Relaxed structures from a DFT study of the etch step NF3(g) → 3 F (each on 1 Ti) + N (on 2 Si and 1 Ti) (NF3 breaking its N-F bond) on bare C54-TiSi2(001)

They can include metastable forms and reference structures, such as a clean host or a free molecule. Learned potentials proposed many of the starting structures, and made any amorphous part.

A slab (F3NSi64Ti32), relaxed in r2SCAN+rVV10 with the first 48 atoms held:
100
Lattice="12.5473 0 0 -1.763 12.492 0 0 0 25" pbc="T T F"
Si 4.962 0.254 6
Ti 2.242 0.781 6
Si 12.07 1.307 6
Si 9.447 1.816 6
Ti 6.727 2.342 6
Si 4.008 2.869 6
Si 1.384 3.377 6
Ti 11.212 3.904 6
Si 8.493 4.43 6
Si 5.869 4.939 6
Ti 3.15 5.465 6
Si 0.43 5.992 6
Si 10.354 6.5 6
Ti 7.634 7.027 6
Si 4.915 7.553 6
Si 2.292 8.062 6
Ti -0.428 8.588 6
Si 9.4 9.115 6
Si 6.776 9.623 6
Ti 4.057 10.15 6
Si 1.338 10.676 6
Si -1.286 11.184 6
Ti 8.542 11.711 6
Si 5.822 12.238 6
Ti 0 0 8.127
Si 9.828 0.527 8.127
Si 7.204 1.035 8.127
Ti 4.485 1.562 8.127
Si 1.765 2.088 8.127
Si 11.689 2.596 8.127
Ti 8.97 3.123 8.127
Si 6.25 3.65 8.127
Si 3.627 4.158 8.127
Ti 0.907 4.684 8.127
Si 10.735 5.211 8.127
Si 8.112 5.719 8.127
Ti 5.392 6.246 8.127
Si 2.673 6.773 8.127
Si 0.049 7.281 8.127
Ti 9.877 7.808 8.127
Si 7.158 8.334 8.127
Si 4.534 8.842 8.127
Ti 1.815 9.369 8.127
Si -0.905 9.896 8.127
Si 9.019 10.404 8.127
Ti 6.299 10.931 8.127
Si 3.58 11.457 8.127
Si 0.956 11.965 8.127
Ti 11.654 6.252 10.245
Ti 8.091 9.369 10.244
Ti 4.52 12.483 10.239
Si 3.544 0.544 10.27
Si 0.917 1.058 10.265
Si 8.072 2.051 10.259
Si 5.428 2.544 10.304
Ti 2.695 3.124 10.298
Si -0.04 3.711 10.282
Si 9.867 4.195 10.261
Si 4.477 5.184 10.28
Si 1.854 5.704 10.264
Si 8.927 6.826 10.293
Si 6.292 7.324 10.253
Ti 3.604 7.805 10.335
Si 0.89 8.312 10.256
Si 10.824 8.797 10.292
Si 5.357 9.94 10.287
Si 2.739 10.427 10.254
Ti 0.024 10.935 10.341
Si 9.877 11.417 10.26
Si 7.251 11.912 10.286
Ti 10.77 1.564 10.353
Ti 7.172 4.682 10.35
Si 11.284 0.025 12.392
Ti 8.594 0.722 12.389
Si 3.299 1.776 12.393
Ti 0.36 2.389 12.361
Si 7.676 3.138 12.392
Si 10.202 3.078 12.391
Ti 5.026 3.862 12.427
Si 2.102 4.486 12.375
Ti 9.348 5.518 12.39
Si 6.681 6.243 12.371
Si 4.145 6.311 12.407
Ti 1.43 7.022 12.394
Ti 5.764 8.639 12.395
Si 3.077 9.288 12.372
Si 0.55 9.446 12.372
Ti 10.408 10.099 12.396
Ti 2.208 11.718 12.391
Si -0.502 12.452 12.406
Si 5.884 1.134 12.476
Si -0.476 5.076 12.475
Si 11.253 7.425 12.468
Si 8.502 8.202 12.475
Si 7.662 10.556 12.461
Si 4.936 11.29 12.453
N 5.036 3.856 14.769
F 5.324 2.673 15.418
F 3.861 4.237 15.393
F 5.951 4.723 15.368
